Relaxed structures: C2/m Pt3Si(110) on P63/mmc Ru(0001)

1 cell of Pt3Si(110) on 4 of Ru(0001), with [1-12] along [11-20]; the film is strained by +0.4% and −3.2% in the plane and +1.8% along its normal. The learned potential PET-MAD placed the film on the substrate, for up to three pairs of terminations. DFT then relaxed up to 6 Å on each side of the interface, with the rest of the substrate held and the rest of the film rigid, and the same atoms of each slab alone.

The interface (18 Pt, 24 Ru and 6 Si atoms), relaxed in r2SCAN+rVV10:
48
Lattice="5.3983 0 0 -2.6992 4.6751 0 0 0 38.4" pbc="T T F"
Ru 0.001 1.557 6.964
Ru 2.7 1.557 6.964
Ru -1.349 3.895 6.964
Ru 1.35 3.895 6.964
Ru 1.35 0.779 9.016
Ru 4.049 0.779 9.016
Ru 0 3.117 9.016
Ru 2.699 3.117 9.016
Ru -0.001 1.557 11.168
Ru 2.699 1.557 11.168
Ru -1.35 3.895 11.168
Ru 1.349 3.895 11.168
Ru 1.341 0.788 13.29
Ru 4.037 0.783 13.302
Ru 0 3.118 13.299
Ru 2.688 3.131 13.309
Ru -0.001 1.539 15.416
Ru 2.681 1.572 15.422
Ru -1.335 3.913 15.419
Ru 1.349 3.906 15.439
Ru 1.33 0.791 17.465
Ru 4.015 0.819 17.526
Ru -0.01 3.08 17.48
Ru 2.732 3.154 17.472
Si 1.308 3.893 19.504
Pt 2.475 1.795 19.743
Pt -1.175 3.884 19.746
Pt -0.19 1.31 19.974
Pt 0.591 4.643 21.743
Si -0.99 2.019 22.209
Pt 1.395 2.034 22.243
Pt -2.141 4.051 22.302
Pt -0.177 3.31 24.246
Si 1.38 0.666 24.279
Pt 4.347 0.67 24.291
Pt 2.524 2.734 24.71
Pt 0.643 1.484 26.415
Pt -1.212 3.539 26.834
Pt 3.344 0.859 26.884
Si 1.793 3.519 26.905
Pt -0.064 0.183 28.802
Pt 1.784 2.194 28.905
Si 4.133 2.148 29.167
Pt -0.118 4.201 29.281
Pt 3.299 3.264 31.175
Pt 4.152 0.656 31.273
Si 1.804 0.598 31.425
Pt 0.67 2.586 31.442

The strained slab of C2/m Pt3Si(110) alone (18 Pt and 6 Si atoms), relaxed in r2SCAN+rVV10:
24
Lattice="5.3983 0 0 -2.6992 4.6751 0 0 0 25.6" pbc="T T F"
Pt 2.537 1.659 6.933
Si 1.384 3.639 6.927
Pt -0.955 3.58 7.072
Pt -0.109 0.96 7.168
Pt 3.286 0.026 9.081
Si -0.958 2.083 9.164
Pt 1.401 2.028 9.468
Pt -2.161 4.063 9.549
Pt -0.178 3.302 11.447
Si 1.389 0.674 11.5
Pt 4.35 0.687 11.542
Pt 2.535 2.755 11.927
Pt 0.654 1.505 13.632
Pt 3.355 0.88 14.101
Si 1.805 3.54 14.123
Pt -1.2 3.56 14.051
Pt -0.052 0.204 16.019
Pt 1.796 2.215 16.122
Si 4.145 2.169 16.384
Pt -0.106 4.222 16.498
Pt 3.311 3.285 18.392
Pt 4.164 0.677 18.49
Si 1.815 0.619 18.642
Pt 0.682 2.607 18.659

The interface (18 Pt, 24 Ru and 6 Si atoms), relaxed in r2SCAN+rVV10:
48
Lattice="5.3983 0 0 -2.6992 4.6751 0 0 0 38.4" pbc="T T F"
Ru 0.001 1.557 6.937
Ru 2.7 1.557 6.937
Ru -1.349 3.895 6.937
Ru 1.35 3.895 6.937
Ru 1.35 0.779 8.989
Ru 4.049 0.779 8.989
Ru 0 3.117 8.989
Ru 2.699 3.117 8.989
Ru -0.001 1.557 11.141
Ru 2.699 1.557 11.141
Ru -1.35 3.895 11.141
Ru 1.349 3.895 11.141
Ru 1.343 0.783 13.278
Ru 4.038 0.786 13.263
Ru -0.017 3.12 13.272
Ru 2.692 3.134 13.279
Ru -0.001 1.543 15.396
Ru 2.711 1.573 15.39
Ru -1.347 3.903 15.417
Ru 1.327 3.914 15.393
Ru 4.059 0.785 17.437
Ru 2.651 3.155 17.444
Ru 1.367 0.807 17.486
Ru 0.013 3.082 17.462
Si -1.333 3.833 19.513
Pt 2.855 1.76 19.685
Pt 0.121 1.167 19.894
Pt 1.048 3.803 19.853
Pt 2.115 0.244 21.88
Si 1.039 2.342 21.898
Pt 4.039 2.266 22.061
Pt 2.194 4.354 22.399
Pt 0.3 3.171 24.098
Pt 1.157 0.557 24.504
Si 4.162 0.537 24.575
Pt 3.013 2.552 24.554
Si -1.568 3.892 26.54
Pt -0.418 1.877 26.562
Pt 1.435 3.873 26.611
Pt 2.29 1.262 27.037
Pt 0.404 0.02 28.693
Pt 3.942 2.079 29.093
Pt 0.447 4.089 29.169
Si 1.55 2.038 29.301
Pt 2.445 3.32 31.212
Pt 1.595 0.662 31.269
Si 3.959 0.669 31.273
Pt -0.267 2.661 31.472

The strained slab of C2/m Pt3Si(110) alone (18 Pt and 6 Si atoms), relaxed in r2SCAN+rVV10:
24
Lattice="5.3983 0 0 -2.6992 4.6751 0 0 0 25.6" pbc="T T F"
Pt 2.798 1.836 6.871
Pt 0.097 1.157 7.133
Si -1.407 3.815 7.06
Pt 0.942 3.816 7.069
Si 1.001 2.439 9.042
Pt 2.121 0.388 9.172
Pt 4.002 2.397 9.255
Pt 2.157 4.462 9.642
Pt 0.283 3.201 11.311
Pt 1.131 0.592 11.743
Si 4.136 0.572 11.814
Pt 2.987 2.587 11.793
Pt -0.444 1.912 13.801
Si -1.594 3.927 13.779
Pt 1.409 3.909 13.85
Pt 2.264 1.297 14.276
Pt 0.378 0.055 15.932
Pt 3.916 2.114 16.332
Pt 0.421 4.124 16.408
Si 1.524 2.073 16.54
Pt 1.569 0.697 18.508
Si 3.934 0.704 18.512
Pt 2.419 3.355 18.451
Pt -0.293 2.696 18.711
